Relaxed structures from a DFT study of a Si dangling bond (backed by two Si and one Ge) near the interface of HfO2/SiO2 on Si0.75Ge0.25(001) strained to Si

They can include metastable forms and reference structures, such as a clean host or a free molecule. Learned potentials proposed many of the starting structures, and made any amorphous part.

A reaction's end (Ge22H4Hf33O130Si100), relaxed in HSE06:
289
Lattice="10.8885 0 0 0 10.8885 0 1.0626 -0.3853 38.1647" pbc="T T T"
O 2.843 2.758 0.106
Si 4.046 3.853 0.238
O 8.313 8.133 0.155
Si 9.477 9.265 0.215
Si 1.597 1.74 0.342
Si 1.999 7.062 0.3
Si 4.067 9.39 0.293
Si 7.205 6.981 0.415
Si 7.496 1.797 0.506
Si 9.131 3.561 0.508
Si 0.245 8.134 1.511
Si 8.513 0.045 1.644
Ge 2.826 0.053 1.56
Si 5.673 2.77 1.626
Si 3.067 5.505 1.642
Ge 5.583 8.178 1.641
Ge 8.299 5.386 1.748
Ge 0.062 2.747 1.774
Si 4.293 1.372 2.951
Ge 1.553 4.211 2.999
Si 9.809 6.786 2.969
Si 1.515 9.517 2.982
Ge 7.016 9.612 2.978
Si 6.91 4.088 3.147
Si 4.331 6.799 3.118
Si 9.762 1.286 3.184
Si 5.61 0.038 4.381
Ge 2.927 2.735 4.36
Si 8.343 2.71 4.43
Si 0.198 5.503 4.439
Si 2.909 8.196 4.374
Ge 8.4 8.155 4.351
Si 5.645 5.469 4.522
Si 0.255 10.838 4.477
Si 1.584 1.365 5.806
Si 6.972 1.365 5.755
Si 4.252 4.103 5.788
Si 9.73 4.092 5.781
Si 7.038 6.828 5.827
Si 1.562 6.851 5.756
Si 4.282 9.545 5.771
Si 9.737 9.515 5.777
Ge 8.352 0.001 7.136
Ge 5.607 2.715 7.144
Si 2.963 0.041 7.164
Si 0.205 2.73 7.159
Ge 2.9 5.48 7.162
Si 8.407 5.47 7.17
Ge 11.065 8.144 7.171
Si 5.653 8.192 7.165
Si 9.733 1.368 8.524
Si 1.537 4.102 8.546
Ge 6.994 4.118 8.538
Si 4.313 6.818 8.542
Ge 1.566 9.566 8.54
Si 4.287 1.367 8.586
Si 9.719 6.795 8.599
Si 7.003 9.533 8.56
Si 5.686 0.025 9.929
Si 11.03 0 9.905
Ge 8.353 2.696 9.946
Si 2.942 2.792 9.896
Si 11.091 5.443 9.946
Si 5.625 5.466 9.939
Si 8.355 8.181 9.937
Ge 2.959 8.174 9.952
Si 1.546 1.394 11.123
Si 9.697 4.112 11.279
Si 1.556 6.803 11.322
Si 6.978 6.828 11.278
Si 9.69 9.541 11.345
Si 4.37 9.56 11.284
Si 6.994 1.339 11.393
Si 4.303 4.112 11.35
Ge 2.953 0.106 12.499
Ge 11.049 2.653 12.538
Si 2.975 5.534 12.695
Ge 8.326 5.474 12.682
Ge 5.678 8.186 12.743
Si 11.088 8.176 12.671
Si 8.331 -0.03 12.79
Si 5.652 2.728 12.753
Ge 1.559 4.071 13.873
Si 1.639 9.59 13.863
Si 4.28 1.328 14.068
Si 9.759 1.312 14.058
Si 6.976 4.1 14.146
Si 9.734 6.847 14.067
Si 4.234 6.907 14.181
Ge 7.03 9.516 14.341
Si 2.632 2.498 15.221
Si 10.904 5.205 15.215
Si 0.541 0.171 15.284
Si 8.697 2.963 15.306
Si 3.253 8.767 15.338
Si 5.839 5.752 15.442
Si 5.048 10.412 15.383
Si 8.248 7.827 15.622
O 1.56 1.371 15.716
O 9.8 4.096 15.77
O 7.06 6.745 15.875
H 0.773 5.808 16.33
O 8.159 2.198 16.647
O 3.049 3.292 16.572
O 11.19 10.244 16.692
H 5.285 -0.05 16.792
O 2.474 8.654 16.81
O 5.126 5.392 16.863
O 8.896 8.064 17.117
Si 1.276 9.364 17.664
Si 7.856 2.711 18.149
Si 2.582 3.378 18.115
O 6.464 3.531 18.058
O 1.063 3.98 18.231
O 10.04 5.912 18.165
Si 5.311 4.64 18.27
Si 9.79 7.5 18.356
O 11.22 8.253 18.361
O 9.218 3.473 18.628
O 2.662 1.905 18.744
O 3.82 4.213 18.776
Si 10.497 4.487 18.803
O 1.958 10.265 18.822
O 7.47 1.49 19.11
O 5.94 5.561 19.445
Si 2.052 0.752 19.675
O 9.02 7.747 19.788
O 11.435 1.252 20.045
O 6.655 10.072 20.13
Si 7.522 0.543 20.404
O 10.707 4.711 20.376
O 9.112 0.247 20.613
O 2.913 0.573 21.023
Si 6.371 5.182 20.961
Si 10.379 1.021 21.216
O 7.81 4.527 21.246
Si 9.19 7.981 21.386
Hf 5.988 8.792 21.453
O 5.264 4.161 21.593
O 6.364 6.654 21.661
O 7.054 1.209 21.789
O 3.235 5.76 21.831
O 10.348 8.939 21.781
Hf 9.7 4.455 21.987
O 4.145 8.226 22.042
O 10.023 2.405 22.058
O 9.306 6.566 22.228
O 7.841 8.551 22.197
O 2.841 3.147 22.33
O 1.549 7.706 22.312
Si 3.874 4.369 22.354
O 11.036 0.274 22.496
Si 3.008 7.189 22.533
O 5.408 10.253 22.735
Hf 3.124 1.034 22.932
O 11.265 4.8 23.309
Hf 0.692 9.234 23.293
O 2.588 9.958 23.444
Hf 7.566 6.629 23.485
Hf 6.569 0.845 23.68
O 4.879 1.931 23.732
O 1.575 1.818 23.88
O 3.829 4.599 24.009
O 6.459 5.005 23.986
Hf 10.427 1.54 24.111
O 8.843 4.86 24.105
O 8.396 1.98 24.161
O 3.34 7.21 24.205
O 5.87 7.603 24.207
Hf 1.833 3.828 24.336
Hf 4.436 9.191 24.287
O 11.452 7.825 24.822
Hf 10.414 6.029 24.888
O 8.717 7.434 24.941
O 10.633 10.609 24.895
O 6.212 10.152 25.051
O 3.703 0.327 25.23
Hf 7.488 3.603 25.176
Hf 5.032 5.913 25.151
O 10.995 3.06 25.419
O 1.365 5.481 25.614
O 6.564 1.673 25.684
Hf 4.527 2.183 25.866
O 2.704 3.003 26.051
O 5.574 4.003 26.093
Hf 2.147 7.312 26.171
O 3.7 8.769 26.186
O 6.689 6.263 26.49
O 3.744 6.021 26.669
O 8.602 9.76 26.68
O 9.778 5.991 26.765
Hf 6.819 -0.251 26.912
Hf 8.293 7.574 26.941
Hf 10.52 10.422 26.95
O 1.451 0.767 27.019
O 1.274 9.115 27.033
O 7.976 3.747 27.07
Hf 3.013 10.464 27.072
O 9.923 1.45 27.203
Hf 0.93 2.705 27.319
O 4.685 0.893 27.508
O 6.498 8.818 27.721
Hf 6.503 4.912 28.058
O 1.932 6.893 28.227
O 9.967 7.926 28.18
O 7.253 1.133 28.34
O 10.379 3.907 28.36
Hf 8.865 2.491 28.539
O 2.235 3.777 28.479
O 4.901 3.674 28.631
Hf 3.371 5.462 28.652
O 8.018 6.166 28.705
Hf 9.95 5.851 28.905
O 5.21 6.391 29.006
O 2.765 9.709 29.035
O 10.615 10.32 29.029
Hf 0.824 8.502 29.136
Hf 5.589 1.874 29.361
O 0.915 1.86 29.52
O 7.291 3.457 29.569
Hf 5.763 8.328 29.551
O 5.398 10.477 29.808
O 3.724 1.5 30.058
O 11.057 6.928 30.271
O 9.26 1.861 30.427
Hf 2.351 2.962 30.361
O 2.887 5.097 30.535
O 7.374 8.209 30.535
Hf 10.886 0.476 30.742
Hf 3.604 10.359 30.683
O 9.538 4.636 30.916
O 0.896 9.348 31.044
O 4.409 8.475 31.057
O 5.85 2.484 31.404
Hf 7.923 3.229 31.558
O 1.942 0.835 31.761
O 1.06 3.675 31.824
Si 10.58 4.482 32.129
Si 7.711 8.399 32.1
O 3.507 3.378 32.22
O 7.071 4.911 32.246
Hf 11.158 7.854 32.302
O 9.876 0.087 32.437
O 2.396 7.203 32.42
O 9.169 7.837 32.358
O 7.464 9.942 32.483
Hf 2.514 5.177 32.617
Si 4.826 2.588 32.673
O 7.812 1.696 32.794
O 11.239 5.8 32.773
O 6.506 7.58 32.915
O 3.211 9.83 32.86
O 4.246 1.109 33.038
Si 8.409 0.237 33.087
Si 2.739 0.463 33.15
O 4.731 5.943 33.103
Hf 4.054 7.943 33.122
O 9.773 3.572 33.238
Si 6.379 5.931 33.252
O 5.424 3.298 34.012
O 11.184 8.7 34.097
O 1.917 0.773 34.466
O 2.441 5.191 34.578
O 8.264 0.053 34.71
O 7.187 5.834 34.665
Si 9.983 3.417 34.897
O 3.419 7.598 34.978
O 11.508 2.869 35.241
O 8.796 2.482 35.428
O 9.627 4.891 35.438
O 9.263 7.445 35.411
O 3.485 2.515 35.496
Si 5.108 2.773 35.539
Si 10.757 8.12 35.53
Si 1.954 1.939 35.599
Si 8.486 6.044 35.627
Si 2.444 6.438 35.6
Si 7.805 1.224 35.721
O 6.195 1.55 35.664
O 11.828 6.967 35.885
O 5.44 3.758 36.797
O 10.812 9.187 36.784
O 1.866 1.241 37.056
O 2.848 5.865 37.07
O 7.867 5.977 37.125
O 8.112 0.766 37.228
H 5.782 9.579 37.253
H 10.684 3.608 37.352
O 4.01 7.915 37.986

A reaction's end (Ge22H4Hf33O130Si100), relaxed in HSE06:
289
Lattice="10.8885 0 0 0 10.8885 0 1.0626 -0.3853 38.1647" pbc="T T T"
O 2.845 2.743 0.097
O 8.316 8.119 0.149
Si 4.046 3.842 0.24
Si 9.477 9.254 0.218
Si 1.597 1.729 0.339
Si 1.997 7.05 0.301
Si 4.067 9.377 0.292
Si 7.205 6.971 0.415
Si 7.494 1.786 0.506
Si 9.13 3.549 0.507
Si 0.244 8.122 1.512
Ge 2.824 0.04 1.556
Si 8.509 0.032 1.644
Si 5.671 2.757 1.626
Si 3.064 5.491 1.641
Ge 5.583 8.165 1.64
Ge 8.297 5.373 1.746
Ge 0.062 2.734 1.771
Si 4.291 1.356 2.95
Ge 1.553 4.195 2.999
Si 9.809 6.771 2.968
Si 1.516 9.504 2.98
Ge 7.016 9.596 2.977
Si 6.91 4.073 3.145
Si 4.332 6.784 3.115
Si 9.762 1.272 3.18
Si 5.608 0.02 4.378
Ge 2.926 2.719 4.36
Si 8.342 2.693 4.427
Si 0.197 5.486 4.438
Ge 8.4 8.139 4.35
Si 2.91 8.179 4.369
Si 5.644 5.453 4.52
Si 0.253 10.823 4.475
Si 6.971 1.345 5.749
Si 1.583 1.348 5.805
Si 4.253 4.086 5.786
Si 9.73 4.074 5.778
Si 1.565 6.833 5.75
Si 7.038 6.81 5.825
Si 4.281 9.525 5.769
Si 9.737 9.5 5.776
Ge 8.348 -0.018 7.134
Ge 5.607 2.693 7.138
Si 2.963 0.021 7.161
Si 0.202 2.71 7.158
Si 8.405 5.449 7.166
Ge 2.9 5.463 7.159
Ge 11.07 8.127 7.164
Si 5.652 8.172 7.165
Si 9.729 1.348 8.522
Si 1.538 4.082 8.542
Ge 6.996 4.092 8.532
Si 4.315 6.795 8.543
Ge 1.568 9.546 8.538
Si 4.289 1.346 8.581
Si 9.723 6.777 8.586
Si 7.001 9.514 8.56
Si 5.684 0.007 9.932
Si 11.027 -0.023 9.901
Ge 8.349 2.672 9.947
Si 2.941 2.767 9.888
Si 5.625 5.432 9.933
Si 11.089 5.425 9.937
Si 8.359 8.157 9.926
Ge 2.966 8.159 9.952
Si 1.545 1.369 11.115
Si 4.308 4.07 11.35
Si 9.697 4.093 11.271
Si 1.559 6.783 11.308
Si 6.985 6.795 11.255
Si 4.371 9.545 11.293
Si 9.685 9.52 11.341
Si 6.992 1.318 11.401
Ge 2.965 0.109 12.511
Ge 11.056 2.64 12.524
Ge 8.322 5.449 12.675
Si 2.972 5.501 12.672
Si 11.082 8.145 12.658
Ge 5.72 8.18 12.724
Si 8.318 -0.065 12.795
Si 5.632 2.679 12.778
Si 1.615 9.579 13.847
Ge 1.571 4.042 13.871
Si 9.749 1.304 14.034
Si 4.319 1.237 14.133
Si 6.971 4.075 14.143
Si 9.727 6.827 14.06
Si 4.264 6.868 14.124
Ge 6.976 9.538 14.367
Si 3.443 8.872 15.092
Si 2.665 2.467 15.211
Si 10.908 5.186 15.2
Si 0.539 0.185 15.252
Si 8.7 2.95 15.304
Si 5.851 5.744 15.432
Si 8.237 7.84 15.595
O 1.565 1.359 15.722
Si 5.127 10.475 15.666
O 9.808 4.08 15.77
O 7.069 6.734 15.867
H 0.773 5.795 16.318
O 3.052 3.281 16.566
O 8.175 2.186 16.653
O 11.174 10.245 16.671
O 5.12 5.414 16.857
O 2.584 8.803 16.921
O 8.895 8.062 17.102
H 3.358 9.05 17.456
Si 1.188 9.442 17.723
O 6.48 3.557 18.037
Si 7.857 2.715 18.144
Si 2.589 3.384 18.103
O 1.07 3.985 18.229
O 10.042 5.91 18.166
Si 5.316 4.652 18.258
Si 9.767 7.489 18.341
O 11.214 8.245 18.339
O 9.224 3.47 18.633
O 2.662 1.917 18.757
O 3.827 4.221 18.766
Si 10.501 4.482 18.801
O 1.898 10.299 18.881
O 7.449 1.516 19.124
O 5.937 5.572 19.442
Si 2.04 0.807 19.72
O 9.02 7.756 19.78
O 11.429 1.312 20.078
O 6.65 10.086 20.143
Si 7.514 0.561 20.409
O 10.713 4.713 20.374
O 9.11 0.272 20.602
O 2.91 0.594 21.049
Si 6.372 5.201 20.958
Si 10.359 1.049 21.234
O 7.813 4.551 21.247
Si 9.197 7.997 21.378
Hf 5.994 8.812 21.474
O 5.266 4.181 21.598
O 6.37 6.675 21.656
O 7.059 1.216 21.805
O 3.234 5.774 21.832
O 10.363 8.954 21.753
Hf 9.704 4.476 21.986
O 4.141 8.242 22.02
O 10.005 2.426 22.081
O 9.315 6.585 22.226
O 7.855 8.569 22.199
O 2.848 3.161 22.345
O 1.55 7.721 22.311
Si 3.877 4.387 22.36
O 11.009 0.287 22.507
Si 3.01 7.207 22.529
O 5.394 10.278 22.747
Hf 3.133 1.05 22.965
O 11.269 4.818 23.311
Hf 0.686 9.248 23.291
Hf 7.573 6.644 23.48
O 2.581 9.969 23.45
Hf 6.569 0.861 23.696
O 4.887 1.96 23.749
O 1.569 1.831 23.884
O 3.829 4.624 24.013
O 6.462 5.025 23.986
Hf 10.422 1.554 24.128
O 8.845 4.876 24.104
O 8.392 1.992 24.175
O 3.345 7.233 24.201
O 5.873 7.626 24.194
Hf 1.835 3.843 24.338
Hf 4.433 9.209 24.295
O 11.452 7.839 24.819
Hf 10.415 6.042 24.891
O 8.718 7.447 24.942
O 10.631 10.618 24.901
Hf 5.036 5.935 25.149
O 6.211 10.165 25.06
O 3.702 0.347 25.224
Hf 7.488 3.621 25.177
O 10.996 3.081 25.424
O 1.369 5.497 25.616
O 6.565 1.687 25.7
Hf 4.532 2.203 25.883
O 2.706 3.016 26.051
O 5.576 4.022 26.09
Hf 2.147 7.327 26.171
O 3.702 8.786 26.191
O 6.69 6.278 26.489
O 3.747 6.039 26.666
O 8.6 9.772 26.684
O 9.78 6.004 26.767
Hf 6.816 -0.24 26.922
Hf 8.294 7.586 26.944
O 1.45 0.78 27.016
O 1.273 9.126 27.035
Hf 10.518 10.432 26.953
O 7.978 3.761 27.071
Hf 3.01 10.478 27.078
O 9.922 1.462 27.2
Hf 0.929 2.717 27.323
O 4.686 0.896 27.51
O 6.498 8.824 27.724
Hf 6.503 4.923 28.057
O 1.936 6.907 28.227
O 9.967 7.938 28.183
O 7.256 1.142 28.347
O 10.379 3.918 28.361
Hf 8.866 2.502 28.541
O 2.236 3.789 28.478
O 4.904 3.675 28.619
Hf 3.369 5.473 28.65
O 8.016 6.179 28.704
Hf 9.948 5.861 28.909
O 5.21 6.396 29.005
O 2.763 9.724 29.036
O 10.616 10.332 29.031
Hf 0.824 8.512 29.139
Hf 5.592 1.884 29.367
O 0.917 1.871 29.516
O 7.292 3.469 29.57
Hf 5.763 8.333 29.554
O 5.402 10.484 29.809
O 3.726 1.509 30.056
O 11.06 6.935 30.27
O 9.264 1.873 30.427
Hf 2.352 2.971 30.361
O 2.893 5.104 30.533
O 7.374 8.21 30.536
Hf 10.889 0.486 30.744
Hf 3.608 10.367 30.685
O 9.538 4.648 30.914
O 0.893 9.356 31.045
O 4.407 8.481 31.055
O 5.85 2.495 31.404
Hf 7.925 3.239 31.562
O 1.942 0.842 31.757
O 1.06 3.685 31.819
Si 10.579 4.491 32.128
Si 7.711 8.404 32.101
O 3.506 3.384 32.219
O 7.069 4.92 32.243
Hf 11.158 7.861 32.307
O 9.876 0.095 32.434
O 2.395 7.21 32.419
O 9.169 7.842 32.357
O 7.464 9.948 32.477
Hf 2.514 5.184 32.617
Si 4.825 2.595 32.673
O 7.81 1.701 32.789
O 11.239 5.807 32.773
O 6.505 7.587 32.917
O 3.21 9.836 32.857
O 4.247 1.113 33.03
Si 8.408 0.243 33.084
Si 2.739 0.469 33.148
O 4.73 5.95 33.1
Hf 4.053 7.949 33.126
O 9.771 3.577 33.232
Si 6.377 5.937 33.252
O 5.423 3.302 34.012
O 11.181 8.706 34.099
O 1.915 0.776 34.461
O 2.442 5.192 34.574
O 8.262 0.055 34.705
O 7.185 5.837 34.663
Si 9.982 3.418 34.894
O 3.417 7.598 34.977
O 11.507 2.871 35.234
O 8.794 2.483 35.42
O 9.626 4.892 35.432
O 9.261 7.446 35.408
O 3.483 2.516 35.49
Si 5.107 2.773 35.539
Si 10.755 8.12 35.532
Si 1.952 1.941 35.598
Si 8.484 6.044 35.627
Si 2.442 6.436 35.601
Si 7.804 1.224 35.719
O 6.194 1.549 35.657
O 11.825 6.964 35.877
O 5.44 3.755 36.797
O 10.812 9.183 36.787
O 1.864 1.238 37.051
O 2.843 5.858 37.068
O 7.866 5.97 37.122
O 8.112 0.763 37.223
H 10.677 3.593 37.347
H 5.781 9.565 37.25
O 4.011 7.901 37.983
